Relaxed point defects in K3Na2AuP2 (P63/mmc)

Each is one defect in a periodic cell, named by the atoms that it adds and removes. Nearby atoms may have rearranged, and its site needn't be the most stable one. Unless it was free, the lattice is the bulk crystal's, which may come from another functional.

P in place of one K atom (Au8K23Na16P17, charge +2), relaxed in r2SCAN+rVV10:
64
Lattice="10.5417 0 0 5.2708 9.1294 0 0 0 18.7981" pbc="T T T"
K 7.92 7.807 0.804
K 5.247 2.918 0.941
K 13.149 7.825 0.862
P 10.548 2.205 1.448
P 5.274 5.964 2.191
P 2.003 1.811 2.276
P 8.567 1.777 2.295
P 10.523 6.477 2.382
Na 8.038 4.815 2.544
Na 13.042 4.833 2.555
Na 5.297 8.787 2.902
Na 10.479 9.088 3.254
K 10.549 3.397 4.511
Au 5.276 6 4.526
Au 2.419 1.523 4.583
Au 8.144 1.523 4.604
Au 10.551 6.39 4.726
K 5.288 2.996 5.052
K 7.818 7.571 5.123
K 13.283 7.585 5.107
Na 10.559 0.045 6.661
Na 2.651 4.582 6.692
Na 7.918 4.564 6.717
Na 10.57 9.012 6.797
P 2.772 1.462 6.888
P 7.82 1.474 6.914
P 5.284 6.075 6.943
P 10.566 6.1 7.078
K 10.559 2.997 8.149
K 5.27 3.033 8.569
K 7.893 7.566 8.551
K 13.209 7.568 8.583
K 5.281 6.056 10.253
K 2.728 1.488 10.358
K 7.843 1.492 10.365
K 10.561 6.132 10.403
P 10.554 3.005 11.193
P 7.865 7.583 11.712
P 5.27 3.054 11.84
P 13.228 7.592 11.779
Na 10.558 0.105 12.027
Na 8.059 4.529 12.087
Na 13.056 4.526 12.097
Na 10.546 9.064 12.345
Au 10.53 3.092 13.506
K 5.279 6.068 13.57
Au 7.898 7.583 14.065
Au 13.195 7.558 14.138
Au 5.26 3.06 14.213
K 2.602 1.516 14.31
K 7.903 1.501 14.282
K 10.53 6.086 14.647
P 10.496 3.013 15.855
Na 7.708 4.64 15.885
Na 2.832 4.667 15.881
Na 5.239 8.897 15.85
P 7.892 7.607 16.43
Na 10.531 9.101 16.419
P 13.115 7.588 16.502
P 5.24 2.969 16.578
K 2.202 1.742 17.781
K 8.301 1.728 17.8
K 5.264 6.088 17.781
K 10.567 5.367 18.159

P in place of one K atom (Au8K23Na16P17, charge -2), loosely relaxed in r2SCAN+rVV10:
64
Lattice="10.5417 0 0 5.2708 9.1294 0 0 0 18.7981" pbc="T T T"
K 8.177 7.754 0.737
K 5.623 2.91 0.929
K 13.241 7.973 0.931
P 9.101 2.208 1.046
P 5.537 6.238 2.216
Na 0.16 0.201 2.491
P 2.976 1.598 2.511
Na 8.154 4.595 2.502
P 10.781 6.343 2.522
Na 3.01 4.773 2.58
P 7.956 1.546 2.81
Na 5.367 0.056 2.927
K 10.839 3.215 3.576
K 7.976 7.644 4.302
Au 5.313 6.108 4.58
K 5.485 3.022 4.731
K 13.27 7.805 4.723
Au 2.742 1.569 4.89
Au 10.641 6.154 4.901
Au 8.391 1.804 5.089
Na 0.123 0.137 6.527
Na 13.143 4.548 6.543
Na 8.084 4.602 6.535
Na 10.513 9.108 6.81
P 5.269 6.082 6.949
P 2.722 1.524 7.228
P 10.588 6.158 7.24
P 7.84 1.48 7.314
K 10.55 3.045 8.155
K 7.866 7.583 8.363
K 5.295 3.126 8.488
K 13.267 7.581 8.488
K 5.301 6.099 10.275
K 7.914 1.523 10.397
K 2.813 1.576 10.41
K 10.68 6.208 10.417
P 10.628 3.087 11.256
P 7.937 7.621 11.584
P 5.4 3.124 11.878
P 13.318 7.67 11.875
Na 0.198 0.143 12.031
Na 8.132 4.658 12.033
Na 13.1 4.519 12.189
Na 10.464 9.083 12.383
Au 10.661 3.115 13.576
K 7.943 1.537 13.753
K 5.233 6.062 13.763
Au 7.895 7.599 13.931
Au 5.173 2.975 14.241
Au 13.068 7.548 14.238
K 2.502 1.43 14.829
K 10.394 6.015 14.847
P 10.323 2.914 15.91
Na 7.552 4.498 16.019
Na 13.113 4.525 16.004
Na 15.578 8.856 16.017
P 7.668 7.471 16.322
Na 10.26 8.964 16.46
P 4.94 2.906 16.602
P 12.896 7.389 16.6
K 7.804 1.465 17.17
K 5.13 6.006 17.878
K 1.675 1.882 18.398
K 10.379 5.048 18.419

P in place of one K atom (Au8K23Na16P17, charge -4), relaxed in r2SCAN+rVV10:
64
Lattice="10.5417 0 0 5.2708 9.1294 0 0 0 18.7981" pbc="T T T"
K 5.3 2.832 0.741
K 7.78 7.483 0.911
K 13.294 7.48 0.934
Na 12.325 4.045 1.589
Na 8.775 4.08 1.63
Na 10.567 0.157 2.53
P 2.732 1.368 2.465
P 7.865 1.39 2.498
P 5.28 6.231 2.534
P 10.565 6.167 2.598
Na 10.566 9.11 2.811
K 5.259 3.244 3.992
K 7.914 7.477 4.171
K 13.189 7.493 4.198
K 10.543 3.042 4.343
Au 2.738 1.429 4.859
Au 7.796 1.45 4.889
Au 10.546 6.128 5.002
Au 5.28 6.184 4.958
Na 5.263 0.067 6.581
Na 7.864 4.605 6.623
Na 13.204 4.615 6.631
Na 5.262 9.116 6.575
P 2.619 1.588 7.183
P 7.888 1.572 7.214
P 5.256 6.102 7.288
P 10.535 6.133 7.32
K 5.252 3.057 8.405
K 10.522 3.067 8.351
K 7.883 7.665 8.431
K 13.167 7.663 8.462
K 2.654 1.567 10.403
K 7.872 1.562 10.429
K 5.256 6.107 10.48
K 10.537 6.162 10.525
P 10.536 3.078 11.474
P 5.259 3.07 11.649
P 7.839 7.677 11.654
P 13.202 7.671 11.703
Na 10.52 0.041 12.173
Na 7.964 4.633 12.279
Na 13.093 4.625 12.291
Na 10.518 9.077 12.311
Au 10.547 3.183 13.785
Au 5.277 2.983 13.976
Au 7.942 7.589 13.995
Au 13.121 7.598 14.046
K 2.61 1.509 14.453
K 7.938 1.524 14.493
K 5.268 6.014 14.534
K 10.535 6.016 15.05
Na 5.275 0.184 16.135
P 10.561 2.579 16.082
Na 5.276 8.844 16.091
P 5.271 3.079 16.38
P 7.923 7.595 16.412
P 13.171 7.6 16.464
Na 8.031 4.53 16.573
Na 13.054 4.532 16.558
P 10.558 3.868 17.911
K 2.174 1.452 18.134
K 5.246 5.981 18.094
K 8.414 1.445 18.169
K 10.531 6.868 18.31

P in place of one K atom (Au8K23Na16P17, charge +1, atomic moments summing to 0.4 μB), relaxed in r2SCAN+rVV10:
64
Lattice="10.5417 0 0 5.2708 9.1294 0 0 0 18.7981" pbc="T T T"
K 7.922 7.803 0.788
K 5.25 2.92 0.931
K 13.148 7.82 0.853
P 10.542 2.238 1.446
P 5.275 5.97 2.187
P 2.02 1.794 2.264
P 8.543 1.756 2.291
P 10.529 6.475 2.381
Na 8.04 4.806 2.526
Na 13.044 4.813 2.531
Na 5.299 8.801 2.863
Na 10.465 9.093 3.222
K 10.551 3.405 4.464
Au 5.271 6.006 4.523
Au 2.428 1.541 4.583
Au 8.142 1.543 4.613
Au 10.548 6.401 4.728
K 5.291 3.002 5.056
K 7.81 7.584 5.125
K 13.285 7.599 5.112
Na 10.559 0.059 6.681
Na 2.652 4.567 6.701
Na 7.928 4.561 6.724
Na 10.572 9.011 6.807
P 2.775 1.459 6.894
P 7.82 1.472 6.929
P 5.286 6.076 6.942
P 10.57 6.1 7.081
K 10.561 2.998 8.152
K 5.273 3.033 8.59
K 7.898 7.564 8.564
K 13.21 7.564 8.6
K 5.284 6.058 10.272
K 2.73 1.487 10.376
K 7.845 1.49 10.386
K 10.561 6.132 10.425
P 10.559 3.01 11.166
P 7.865 7.584 11.698
P 5.274 3.053 11.843
P 13.231 7.589 11.778
Na 10.551 0.103 12.016
Na 8.056 4.525 12.086
Na 13.044 4.519 12.091
Na 10.533 9.042 12.338
Au 10.528 3.096 13.49
K 5.284 6.074 13.571
Au 7.907 7.582 14.063
Au 13.196 7.556 14.147
Au 5.259 3.063 14.224
K 2.602 1.517 14.314
K 7.905 1.501 14.288
K 10.533 6.084 14.664
P 10.498 3.01 15.85
Na 7.703 4.632 15.901
Na 2.818 4.662 15.893
Na 5.234 8.893 15.856
P 7.89 7.604 16.438
Na 10.516 9.087 16.416
P 13.117 7.591 16.523
P 5.24 2.968 16.598
K 2.197 1.735 17.773
K 8.306 1.719 17.794
K 5.263 6.089 17.767
K 10.575 5.371 18.143

P in place of one K atom (Au8K23Na16P17, charge -1, atomic moments summing to 0.4 μB), loosely relaxed in r2SCAN+rVV10:
64
Lattice="10.5417 0 0 5.2708 9.1294 0 0 0 18.7981" pbc="T T T"
K 8.18 7.763 0.704
K 5.545 2.926 0.907
K 13.213 7.893 0.912
P 9.1 2.205 1.107
P 5.522 6.236 2.201
Na 0.254 0.157 2.54
P 2.949 1.597 2.509
Na 8.156 4.722 2.533
P 10.763 6.323 2.519
Na 2.975 4.746 2.59
P 7.921 1.564 2.757
Na 5.318 0.037 2.898
K 10.826 3.205 3.632
K 7.997 7.663 4.366
Au 5.348 6.121 4.569
K 13.264 7.737 4.733
K 5.461 3.037 4.751
Au 2.731 1.577 4.892
Au 10.627 6.132 4.9
Au 8.342 1.726 5.042
Na 0.175 0.118 6.559
Na 13.152 4.544 6.577
Na 8.097 4.655 6.562
Na 10.513 9.114 6.807
P 5.299 6.099 6.939
P 2.746 1.539 7.229
P 10.619 6.172 7.236
P 7.864 1.512 7.269
K 10.584 3.063 8.193
K 7.897 7.599 8.4
K 5.308 3.14 8.513
K 13.288 7.595 8.506
K 5.312 6.107 10.297
K 7.922 1.529 10.395
K 2.815 1.58 10.432
K 10.688 6.208 10.436
P 10.626 3.085 11.287
P 7.946 7.626 11.591
P 5.407 3.125 11.879
P 13.321 7.675 11.878
Na 0.197 0.134 12.034
Na 8.128 4.663 12.039
Na 13.098 4.518 12.192
Na 10.466 9.084 12.381
Au 10.639 3.1 13.607
K 7.928 1.529 13.751
K 5.227 6.056 13.766
Au 7.883 7.594 13.935
Au 5.163 2.971 14.238
Au 13.063 7.544 14.237
K 2.494 1.426 14.803
K 10.387 6.011 14.816
P 10.302 2.901 15.943
Na 7.549 4.486 15.968
Na 13.116 4.527 15.951
Na 15.569 8.855 15.964
P 7.655 7.463 16.324
Na 10.24 8.954 16.417
P 4.926 2.895 16.6
P 12.879 7.382 16.601
K 7.772 1.446 17.188
K 5.121 6 17.837
K 1.767 1.887 18.337
K 10.432 5.123 18.355

P in place of one K atom (Au8K23Na16P17, charge -3, atomic moments summing to 0.3 μB), relaxed in r2SCAN+rVV10:
64
Lattice="10.5417 0 0 5.2708 9.1294 0 0 0 18.7981" pbc="T T T"
K 5.288 2.908 0.857
K 7.785 7.517 0.947
K 13.298 7.502 0.965
Na 12.272 4.035 1.65
Na 8.814 4.058 1.693
Na 10.557 0.18 2.433
P 2.75 1.384 2.444
P 7.848 1.396 2.473
P 5.29 6.161 2.489
P 10.561 6.19 2.597
Na 10.566 9.115 2.882
K 5.265 3.214 4.06
K 7.893 7.485 4.209
K 13.207 7.489 4.235
K 10.546 3.027 4.447
Au 2.754 1.434 4.835
Au 7.785 1.448 4.86
Au 5.28 6.133 4.912
Au 10.544 6.136 4.995
Na 5.257 0.045 6.58
Na 7.867 4.61 6.616
Na 13.202 4.615 6.619
Na 15.799 9.111 6.604
P 2.606 1.574 7.163
P 7.902 1.566 7.189
P 5.257 6.117 7.252
P 10.535 6.122 7.317
K 5.254 3.054 8.399
K 10.523 3.069 8.355
K 7.888 7.654 8.439
K 13.158 7.653 8.463
K 2.671 1.556 10.387
K 7.855 1.554 10.408
K 5.263 6.088 10.451
K 10.536 6.151 10.517
P 10.531 3.047 11.486
P 5.256 3.062 11.746
P 7.85 7.663 11.69
P 13.201 7.654 11.721
Na 10.524 0 12.133
Na 7.969 4.631 12.256
Na 13.088 4.623 12.262
Na 10.52 9.074 12.322
Au 10.533 3.256 13.784
Au 7.942 7.584 14.035
Au 5.269 2.938 14.087
Au 13.137 7.583 14.069
K 2.558 1.511 14.371
K 7.972 1.512 14.401
K 5.271 5.989 14.418
K 10.54 6.052 15.043
Na 5.275 0.195 16.091
P 10.545 2.63 16.072
Na 5.275 8.846 16.1
P 7.924 7.592 16.434
P 5.262 3.07 16.486
Na 8.044 4.518 16.514
Na 13.051 4.541 16.508
P 13.167 7.602 16.47
P 10.56 3.886 17.914
K 5.275 6.069 18.038
K 8.387 1.449 18.132
K 2.21 1.465 18.089
K 10.532 6.89 18.316

P in place of one Na atom (Au8K24Na15P17, charge +2), relaxed in r2SCAN+rVV10:
64
Lattice="10.5417 0 0 5.2708 9.1294 0 0 0 18.7981" pbc="T T T"
K 12.742 7.415 0.609
K 5.667 3.296 0.884
K 10.874 2.77 0.951
K 7.81 7.981 1.028
P 15.226 8.875 1.804
P 8.307 1.086 2.403
P 3.234 1.886 2.375
P 10.48 6.037 2.459
P 4.98 6.809 2.451
Na 5.349 0.115 2.835
Na 2.71 4.637 2.843
Na 8.302 4.42 2.986
K 10.735 2.67 4.498
K 12.861 7.531 4.475
K 7.756 7.753 4.528
Au 7.934 1.388 4.727
Au 3.004 1.628 4.716
Au 10.306 5.848 4.836
Au 5.033 6.297 4.761
K 5.483 3.242 5.01
Na 13.064 4.495 6.65
Na 15.707 9.045 6.606
Na 10.407 9.096 6.665
Na 8.028 4.598 6.78
P 2.549 1.455 7.034
P 7.813 1.564 7.03
P 5.269 5.986 7.041
P 10.5 6.056 7.162
K 13.122 7.573 8.369
K 5.168 2.983 8.541
K 10.514 2.975 8.476
K 7.84 7.596 8.495
K 2.598 1.496 10.331
K 7.851 1.535 10.352
K 5.258 6.03 10.367
K 10.467 6.039 10.432
P 13.146 7.585 11.56
P 5.211 3 11.817
P 10.495 2.975 11.775
P 7.83 7.598 11.802
Na 13.091 4.614 12.147
Na 10.543 9.025 12.145
Na 15.757 9.097 12.095
Na 7.904 4.561 12.232
K 2.686 1.541 13.807
Au 13.094 7.56 13.896
K 7.924 1.472 14.083
Au 10.569 3.009 14.135
K 5.237 6.126 14.105
Au 5.324 3.073 14.183
Au 7.896 7.641 14.165
K 10.499 6.054 14.453
Na 5.292 0.044 16.05
Na 0.218 0.126 15.981
Na 7.859 4.547 16.062
Na 2.69 4.559 16.058
P 13.124 7.58 16.264
P 5.389 3.116 16.538
P 10.613 3.058 16.497
P 7.951 7.645 16.528
K 8.12 1.388 17.815
K 2.828 1.608 17.816
K 5.239 6.366 17.847
K 10.3 5.943 17.973

P in place of one Na atom (Au8K24Na15P17, charge +1, atomic moments summing to 0.5 μB), relaxed in r2SCAN+rVV10:
64
Lattice="10.5417 0 0 5.2708 9.1294 0 0 0 18.7981" pbc="T T T"
K 12.778 7.567 0.655
K 10.889 2.784 0.886
K 5.652 3.341 0.921
K 7.73 7.986 1.069
P 15.275 9.029 1.984
P 8.18 1.181 2.392
P 3.214 1.924 2.397
P 10.452 6.036 2.41
P 4.842 6.863 2.47
Na 5.313 0.155 2.799
Na 13.187 4.736 2.819
Na 8.451 4.187 2.953
K 10.824 2.46 4.35
K 7.775 7.616 4.491
K 12.793 7.661 4.497
Au 3.089 1.51 4.741
Au 7.895 1.536 4.748
Au 10.373 5.742 4.78
Au 4.94 6.341 4.796
K 5.432 3.315 4.949
Na 13.051 4.495 6.606
Na 15.722 9.013 6.633
Na 8.059 4.51 6.717
Na 10.409 9.107 6.668
P 2.569 1.403 7.048
P 7.82 1.519 7.068
P 5.274 5.971 7.068
P 10.513 6.024 7.107
K 10.526 2.953 8.433
K 13.121 7.537 8.367
K 5.172 2.975 8.528
K 7.856 7.53 8.474
K 2.591 1.46 10.326
K 7.841 1.519 10.358
K 5.249 6.012 10.382
K 10.453 6.008 10.402
P 13.123 7.561 11.56
P 10.485 2.957 11.739
P 5.189 2.974 11.832
P 7.823 7.565 11.809
Na 13.091 4.594 12.131
Na 10.541 9.013 12.139
Na 15.727 9.076 12.088
Na 7.873 4.523 12.238
K 2.682 1.529 13.796
Au 13.108 7.584 13.901
K 7.924 1.5 14.15
Au 10.578 3.02 14.1
Au 5.307 3.07 14.204
K 5.24 6.119 14.164
Au 7.903 7.625 14.178
K 10.52 6.06 14.422
Na 0.224 0.142 15.999
Na 5.304 0.059 16.05
Na 2.704 4.564 16.069
Na 7.882 4.603 16.108
P 13.158 7.622 16.278
P 10.634 3.085 16.469
P 5.414 3.148 16.566
P 7.959 7.666 16.55
K 8.136 1.448 17.836
K 2.868 1.612 17.827
K 5.229 6.391 17.891
K 10.378 6.001 17.956

P in place of one Au atom (Au7K24Na16P17, charge +2), relaxed in r2SCAN+rVV10:
64
Lattice="10.5417 0 0 5.2708 9.1294 0 0 0 18.7981" pbc="T T T"
K 10.546 3.016 1.024
K 5.278 3.082 0.951
K 7.925 7.609 0.953
K 13.166 7.611 0.955
P 2.648 1.534 2.339
P 7.925 1.543 2.325
P 5.286 6.103 2.326
P 10.552 6.085 2.284
Na 5.291 0.031 2.737
Na 7.906 4.595 2.749
Na 13.177 4.576 2.75
Na 5.271 9.087 2.751
Au 10.542 6.05 4.643
Au 7.864 1.511 4.689
Au 2.635 1.561 4.704
K 5.27 3.091 4.7
Au 5.292 6.133 4.678
K 7.943 7.642 4.72
K 13.168 7.598 4.739
K 10.509 3.018 4.79
Na 5.28 0.035 6.65
Na 2.635 4.565 6.641
Na 7.884 4.595 6.654
Na 5.261 9.111 6.659
P 5.268 6.107 7.035
P 10.542 6.085 7.015
P 2.619 1.542 7.074
P 7.925 1.546 7.06
K 5.258 3.053 8.432
K 7.908 7.616 8.42
K 13.157 7.607 8.431
K 10.528 3.032 8.455
K 5.265 6.128 10.237
K 10.533 6.108 10.302
K 2.643 1.508 10.392
K 7.881 1.503 10.354
P 5.262 3.045 11.707
P 7.897 7.582 11.698
P 13.156 7.582 11.73
P 10.467 3.128 12.046
Na 2.855 4.661 12.148
Na 7.666 4.696 12.141
Na 10.523 8.979 12.141
Na 5.275 9.03 12.189
P 10.62 2.189 13.949
K 10.559 5.683 14.005
Au 5.269 3.322 14.056
K 5.248 6.352 14.094
Au 8.063 7.508 14.06
Au 13.006 7.571 14.097
K 7.681 1.503 14.171
K 2.952 1.407 14.352
P 10.512 3.073 15.902
Na 5.283 9.089 15.942
Na 2.861 4.718 16.007
Na 7.686 4.745 15.961
Na 10.593 8.916 16.087
P 5.276 3.084 16.435
P 7.919 7.637 16.436
P 13.195 7.624 16.466
K 7.901 1.553 17.848
K 10.542 6.05 17.798
K 2.688 1.526 17.885
K 5.295 6.166 17.924

P in place of one Au atom (Au7K24Na16P17, charge -2), relaxed in r2SCAN+rVV10:
64
Lattice="10.5417 0 0 5.2708 9.1294 0 0 0 18.7981" pbc="T T T"
K 10.524 3.043 0.943
K 5.248 3.005 0.955
K 7.926 7.622 0.956
K 13.121 7.616 0.955
P 2.61 1.537 2.326
P 7.91 1.536 2.301
P 5.265 6.097 2.265
P 10.535 6.069 2.342
Na 2.693 4.6 2.727
Na 7.841 4.6 2.704
Na 5.257 9.071 2.694
Na 5.273 0.016 2.831
K 10.536 3.034 4.23
Au 5.279 6.09 4.62
Au 2.662 1.524 4.681
Au 7.877 1.506 4.654
Au 10.552 6.092 4.7
K 7.913 7.611 4.934
K 5.282 3.066 5.014
K 13.197 7.603 4.978
Na 10.567 9.128 6.711
Na 0.041 0.002 6.825
Na 2.651 4.577 6.827
Na 7.951 4.593 6.827
P 2.771 1.472 7.038
P 7.843 1.477 7.014
P 5.301 6.096 7.02
P 10.573 6.217 7.056
K 10.566 3.045 7.745
K 5.288 3.035 8.584
K 7.935 7.616 8.585
K 13.187 7.612 8.584
K 2.708 1.5 10.392
K 7.866 1.489 10.362
K 5.3 6.1 10.388
K 10.567 6.153 10.401
P 10.551 3.043 10.589
P 5.291 3.077 11.776
P 7.904 7.603 11.786
P 13.221 7.594 11.783
Na 10.543 0.196 11.992
Na 8.08 4.464 11.975
Na 13.042 4.471 12.018
Na 5.278 0.003 12.39
P 10.55 3.044 12.773
K 5.288 6.096 13.915
Au 5.261 2.94 14.133
Au 8.021 7.674 14.143
Au 13.081 7.652 14.139
K 8.223 1.705 14.431
K 2.297 1.703 14.47
K 10.531 5.702 14.462
Na 10.513 9.116 15.971
Na 7.855 4.552 16.223
Na 13.171 4.563 16.213
Na 15.77 9.097 16.238
P 5.234 3.014 16.512
P 7.883 7.599 16.516
P 13.13 7.596 16.518
P 10.508 3.029 16.632
K 5.254 6.081 17.816
K 2.61 1.524 17.909
K 7.885 1.52 17.893
K 10.522 6.072 17.913

P in place of one Au atom (Au7K24Na16P17, charge +1, atomic moments summing to 0.5 μB), relaxed in r2SCAN+rVV10:
64
Lattice="10.5417 0 0 5.2708 9.1294 0 0 0 18.7981" pbc="T T T"
K 10.546 3.024 1.018
K 5.278 3.083 0.95
K 7.925 7.614 0.953
K 13.17 7.613 0.957
P 2.655 1.542 2.327
P 7.918 1.543 2.312
P 5.288 6.109 2.321
P 10.554 6.09 2.268
Na 5.296 0.038 2.713
Na 7.92 4.599 2.744
Na 13.183 4.587 2.747
Na 5.284 9.113 2.746
Au 10.538 6.048 4.634
Au 2.627 1.548 4.7
Au 7.88 1.514 4.683
K 5.267 3.08 4.692
Au 5.286 6.13 4.682
K 7.937 7.633 4.723
K 10.517 3.022 4.817
K 13.163 7.6 4.751
Na 5.28 0.041 6.656
Na 2.64 4.57 6.659
Na 7.89 4.598 6.654
Na 5.27 9.121 6.666
P 5.266 6.107 7.048
P 10.542 6.085 7.017
P 2.618 1.543 7.08
P 7.915 1.54 7.064
K 5.255 3.051 8.432
K 7.907 7.618 8.419
K 13.15 7.606 8.431
K 10.526 3.032 8.474
K 5.256 6.122 10.253
K 10.525 6.09 10.307
K 2.624 1.52 10.41
K 7.88 1.505 10.365
P 5.254 3.052 11.712
P 7.896 7.574 11.695
P 13.151 7.577 11.729
P 10.451 3.143 12.013
Na 2.791 4.621 12.141
Na 7.705 4.666 12.123
Na 10.519 8.974 12.148
Na 5.282 9.052 12.188
P 10.658 2.174 13.945
K 10.56 5.651 14.003
Au 5.276 3.32 14.062
K 5.244 6.351 14.086
Au 8.072 7.504 14.058
Au 12.994 7.582 14.097
K 7.72 1.538 14.167
K 2.964 1.41 14.371
P 10.516 3.097 15.933
Na 5.271 9.125 15.936
Na 2.821 4.691 16.002
Na 7.718 4.708 15.977
Na 10.594 8.916 16.083
P 5.273 3.084 16.44
P 7.917 7.631 16.435
P 13.194 7.621 16.466
K 7.913 1.56 17.833
K 10.542 6.029 17.791
K 2.661 1.541 17.874
K 5.292 6.163 17.912

P in place of one Au atom (Au7K24Na16P17, charge -1, atomic moments summing to 0.5 μB), loosely relaxed in r2SCAN+rVV10:
64
Lattice="10.5417 0 0 5.2708 9.1294 0 0 0 18.7981" pbc="T T T"
K 10.499 3.024 0.938
K 5.228 2.992 0.951
K 7.912 7.612 0.954
K 13.104 7.603 0.951
P 5.242 6.082 2.246
P 7.883 1.52 2.341
P 2.6 1.525 2.372
P 10.516 6.06 2.372
Na 2.668 4.591 2.715
Na 7.814 4.602 2.692
Na 5.254 9.047 2.692
Na 5.269 0.003 2.801
K 10.505 3.021 4.181
Au 5.281 6.092 4.605
Au 2.597 1.53 4.74
Au 7.879 1.502 4.707
Au 10.536 6.041 4.74
K 7.934 7.617 4.828
K 5.251 3.044 4.882
K 13.166 7.588 4.858
Na 0.049 0.002 6.664
Na 5.323 0.016 6.738
Na 7.951 4.585 6.676
Na 2.671 4.584 6.757
P 5.31 6.096 6.995
P 2.768 1.475 7.087
P 7.883 1.493 7.063
P 10.58 6.216 7.085
K 10.59 3.065 7.753
K 5.321 3.052 8.529
K 7.898 7.596 8.511
K 13.233 7.629 8.526
K 10.585 6.303 10.348
K 2.771 1.487 10.375
K 7.993 1.566 10.415
K 5.289 6.085 10.367
P 10.706 3.224 10.669
P 5.33 3.086 11.751
P 7.909 7.608 11.762
P 13.254 7.633 11.759
Na 13.116 4.527 12.01
Na 7.955 4.57 12.112
Na 5.308 9.104 12.168
Na 5.337 0.052 12.391
P 10.579 3.039 12.766
Au 5.273 2.921 14.102
K 5.248 6.057 14.126
Au 7.984 7.656 14.118
Au 13.086 7.671 14.111
K 2.321 1.703 14.502
K 8.208 1.699 14.461
K 10.542 5.711 14.47
Na 10.49 9.1 15.978
Na 7.854 4.531 16.29
Na 13.124 4.536 16.276
Na 15.755 9.098 16.296
P 5.207 3 16.484
P 7.861 7.582 16.494
P 13.107 7.574 16.49
P 10.481 3.01 16.611
K 5.231 6.066 17.835
K 2.599 1.506 17.945
K 7.849 1.495 17.922
K 10.504 6.067 17.942

K in place of one P atom (Au8K25Na16P15, charge +2), loosely relaxed in r2SCAN+rVV10:
64
Lattice="10.5417 0 0 5.2708 9.1294 0 0 0 18.7981" pbc="T T T"
K 10.407 3.033 0.893
K 13.055 7.638 0.921
K 5.193 3.028 0.965
K 7.827 7.602 0.974
P 5.159 6.102 2.282
P 2.531 1.544 2.456
P 7.835 1.539 2.487
P 10.46 6.081 2.5
Na 5.171 0.026 2.739
Na 13.151 4.594 2.704
Na 15.786 9.091 2.743
Na 7.781 4.623 2.776
K 10.565 3.087 4.249
K 13.22 7.654 4.408
K 5.333 3.085 4.596
Au 5.319 6.138 4.641
K 7.983 7.646 4.668
Au 2.673 1.582 4.861
Au 7.981 1.555 4.903
Au 10.63 6.11 4.915
Na 5.512 0.081 6.348
Na 0.231 0.119 6.595
Na 8.16 4.644 6.648
Na 2.909 4.705 6.564
P 5.584 6.186 6.974
P 3.006 1.584 7.204
P 8.129 1.599 7.259
P 10.825 6.308 7.261
K 10.865 3.17 8.045
K 13.594 7.624 8.335
K 5.521 3.286 8.389
K 8.042 7.652 8.403
K 5.613 0.094 9.502
K 5.497 6.172 10.267
K 2.581 1.749 10.585
K 8.502 1.81 10.551
K 10.753 5.831 10.596
P 5.505 3.042 11.684
P 8.178 7.712 11.665
P 13.347 7.734 11.656
Na 3.14 4.806 12.354
Na 7.749 4.849 12.382
Na 5.482 8.811 12.39
Na 5.37 0.054 12.619
Au 10.652 3.092 13.276
Au 5.293 3.055 14.033
Au 13.2 7.637 14.006
Au 7.968 7.65 14.013
K 8.031 1.605 14.263
K 10.571 6.007 14.439
K 2.564 1.598 14.511
K 5.295 6.117 14.703
P 10.469 3.043 15.913
Na 7.844 4.539 16.142
Na 13.109 4.57 16.125
Na 5.207 0.002 16.156
Na 10.445 0.017 16.151
P 5.169 3.046 16.429
P 7.825 7.606 16.41
P 13.082 7.598 16.404
K 7.818 1.535 17.892
K 10.462 6.075 17.947
K 2.547 1.535 17.968
K 5.187 6.091 17.972

K in place of one P atom (Au8K25Na16P15, charge -2), relaxed in r2SCAN+rVV10:
64
Lattice="10.5417 0 0 5.2708 9.1294 0 0 0 18.7981" pbc="T T T"
K 5.229 3 0.887
K 10.444 3.031 0.931
K 7.866 7.624 0.95
K 13.057 7.642 0.868
P 2.57 1.552 2.184
P 10.512 6.074 2.215
P 7.852 1.528 2.329
P 5.194 6.093 2.278
Na 13.176 4.567 2.578
Na 5.252 9.079 2.647
Na 7.838 4.657 2.682
Na 10.416 9.114 2.793
K 10.549 3.037 4.219
Au 2.657 1.506 4.548
Au 5.264 6.095 4.629
Au 10.461 6.083 4.579
K 13.125 7.579 4.589
Au 7.937 1.498 4.692
K 5.297 3.035 4.683
K 7.886 7.627 5.076
Na 7.943 4.53 6.623
Na 2.694 4.561 6.575
Na 15.788 9.126 6.627
Na 5.336 0.004 6.699
P 2.743 1.472 6.915
P 10.548 6.157 6.939
P 7.925 1.487 7.032
P 5.335 6.075 7.001
K 10.637 3.048 7.884
K 5.285 3.071 8.426
K 13.267 7.517 8.382
K 7.872 7.589 8.541
K 7.653 1.252 10.118
K 2.808 1.45 10.22
K 10.615 6.357 10.167
K 5.231 6.016 10.251
K 10.04 3.071 11.555
P 5.427 2.978 11.674
P 13.264 7.591 11.658
P 8.058 7.619 11.774
Na 5.514 0.019 12.237
Na 5.359 8.597 12.335
Na 2.841 4.581 12.43
Na 7.342 4.943 12.438
K 2.94 1.316 13.905
Au 13.138 7.798 14.015
Au 5.485 3.038 14.056
Au 7.673 7.448 14.138
K 10.488 6.188 14.156
Au 11.237 3.245 14.405
K 8.242 1.713 14.468
K 4.998 6.016 14.78
Na 5.298 0.049 16.055
Na 10.572 0.056 16.055
Na 7.823 4.596 16.143
Na 13.034 4.51 16.187
P 5.223 3.05 16.448
P 13.087 7.649 16.42
P 7.76 7.564 16.519
P 10.332 3.034 16.648
K 2.544 1.535 17.737
K 10.441 6.093 17.805
K 7.819 1.511 17.939
K 5.187 6.123 17.977
